Relaxed structures: Pa-3 MgTe2(110) on Fm-3m NaCl(110)

1 cell of MgTe2(110) on 3 of NaCl(110), with [001] along [1-1-2]; the film is strained by −3.5% and −3.5% in the plane and +2.6% along its normal. The learned potential PET-MAD placed the film on the substrate, for up to three pairs of terminations. DFT then relaxed up to 6 Å on each side of the interface, with the rest of the substrate held and the rest of the film rigid, and the same atoms of each slab alone.

The interface (30 Cl, 18 Mg, 30 Na and 36 Te atoms), relaxed in r2SCAN+rVV10:
114
Lattice="3.9255 5.5514 0 -7.8509 5.5514 0 0 0 56" pbc="T T F"
Cl -5.883 5.551 6.932
Cl -1.958 5.551 6.932
Cl 1.968 5.551 6.932
Na -1.967 2.779 7.132
Na 1.958 2.779 7.132
Na -1.967 8.33 7.132
Cl -3.927 2.776 8.945
Cl -0.001 2.776 8.945
Na -7.845 5.554 8.851
Na -3.919 5.554 8.851
Na 0.006 5.554 8.851
Cl -3.927 8.328 8.945
Na -1.966 2.776 10.919
Na 1.959 2.776 10.919
Cl -5.887 5.551 10.871
Cl -1.962 5.551 10.871
Cl 1.964 5.551 10.871
Na -1.966 8.328 10.919
Na 0 0 12.853
Cl -3.925 2.776 12.853
Cl 0 2.776 12.853
Na -3.926 5.551 12.853
Na 0 5.551 12.853
Cl -3.926 8.327 12.853
Na -1.963 2.776 14.816
Na 1.963 2.776 14.816
Cl -5.888 5.551 14.816
Cl -1.963 5.551 14.816
Cl 1.963 5.551 14.816
Na -1.963 8.327 14.816
Na 0 0 16.779
Cl -3.925 2.776 16.779
Cl 0 2.776 16.779
Na -3.926 5.551 16.779
Na 0 5.551 16.779
Cl -3.926 8.327 16.779
Na -1.963 2.776 18.742
Na 1.963 2.776 18.742
Cl -5.888 5.551 18.742
Cl -1.963 5.551 18.742
Cl 1.963 5.551 18.742
Na -1.963 8.327 18.742
Cl -3.943 8.321 20.638
Na -3.906 5.541 20.688
Na 3.904 5.537 20.711
Na 0.017 5.558 20.685
Cl -3.879 2.778 20.793
Cl -0.017 2.763 20.778
Cl -5.882 5.456 22.626
Cl -1.897 5.566 22.59
Na -5.872 8.268 22.63
Na -2.012 8.271 22.609
Cl 1.91 5.589 22.719
Na -1.906 2.796 22.892
Cl -3.945 8.307 24.388
Na -4.045 5.747 24.544
Na -3.975 10.914 24.586
Na 0.065 5.073 24.7
Cl 0.492 2.412 24.976
Cl -2.44 3.938 25.495
Te -1.159 7.221 26.441
Te 2.052 5.194 27.29
Mg 1.409 2.371 27.393
Te -6.942 5.082 27.505
Mg -2.387 5 27.671
Te -4.01 2.871 28.649
Te -3.998 7.057 28.826
Te -0.002 2.378 29.912
Mg 1.482 6.404 29.941
Mg -2.492 9.216 30.011
Te -0.978 4.933 30.102
Te -4.92 5.809 31.135
Te 2.927 4.383 31.427
Te -3.095 2.212 32.554
Mg 1.422 2.251 32.559
Mg -2.504 5.028 32.555
Te -1.912 7.848 32.559
Te -0.08 0.116 33.687
Te -0.084 4.287 33.977
Te -3.966 5.14 35.107
Mg 1.422 6.419 35.11
Te -4.963 7.693 35.113
Mg -2.5 9.194 35.113
Te -0.994 2.998 36.24
Te -1.003 7.163 36.533
Mg 1.422 2.253 37.664
Te -7.021 4.987 37.663
Mg -2.504 5.027 37.668
Te 2.014 5.072 37.667
Te -4.006 2.892 38.795
Te -4.01 7.063 39.086
Te -0.04 2.364 40.215
Te -1.037 4.917 40.221
Mg 1.426 6.418 40.221
Mg -2.503 9.195 40.218
Te -4.919 5.774 41.348
Te 2.922 4.387 41.641
Te -3.095 2.212 42.771
Mg 1.422 2.251 42.776
Mg -2.504 5.028 42.773
Te -1.912 7.848 42.776
Te -0.111 0.12 43.919
Te -0.095 4.283 44.124
Te -4 5.156 45.18
Te -4.889 7.74 45.239
Mg 1.371 6.3 45.425
Mg -2.512 9.281 45.475
Te -1.089 3 46.376
Te -0.978 7.302 46.985
Mg 1.335 2.218 47.491
Mg -2.565 5.031 47.551
Te 1.988 4.952 47.97
Te -7.009 5.035 48.075
Te -3.792 3.126 49.125

The strained slab of Pa-3 MgTe2(110) alone (18 Mg and 36 Te atoms), relaxed in r2SCAN+rVV10:
54
Lattice="3.9255 5.5514 0 -7.8509 5.5514 0 0 0 36" pbc="T T F"
Te -1.146 6.926 6.508
Te 1.986 5.013 7.539
Te -7.005 5.07 7.66
Mg 1.481 2.273 8.127
Mg -2.44 5.049 8.064
Te -0.086 8.312 8.664
Te -3.941 7.058 9.27
Mg 1.437 6.307 10.163
Mg -2.454 9.301 10.215
Te -0.106 2.307 10.405
Te -1.016 4.887 10.456
Te -4.91 5.766 11.512
Te 2.949 4.373 11.744
Te -3.095 2.199 12.888
Mg 1.422 2.239 12.893
Mg -2.503 5.016 12.889
Te -1.911 7.835 12.892
Te -0.08 0.103 14.02
Te -0.084 4.274 14.311
Te -3.965 5.128 15.441
Mg 1.423 6.406 15.443
Te -4.962 7.68 15.447
Mg -2.5 9.181 15.447
Te -0.993 2.985 16.573
Te -1.003 7.15 16.866
Mg 1.422 2.24 17.998
Te -7.021 4.975 17.997
Mg -2.503 5.014 18.001
Te 2.014 5.059 18.001
Te -4.005 2.879 19.129
Te -4.009 7.05 19.42
Te -0.04 2.352 20.549
Te -1.037 4.904 20.555
Mg 1.426 6.405 20.555
Mg -2.503 9.182 20.552
Te -4.919 5.761 21.682
Te 2.923 4.374 21.975
Te -3.095 2.199 23.105
Mg 1.422 2.239 23.11
Mg -2.503 5.016 23.107
Te -1.911 7.835 23.11
Te -0.111 0.107 24.252
Te -0.095 4.27 24.457
Te -3.999 5.144 25.514
Te -4.888 7.728 25.573
Mg 1.371 6.287 25.759
Mg -2.512 9.268 25.809
Te -1.088 2.988 26.71
Te -0.978 7.29 27.319
Mg 1.335 2.205 27.825
Mg -2.564 5.018 27.885
Te 1.989 4.939 28.304
Te -7.008 5.022 28.409
Te -3.792 3.114 29.459
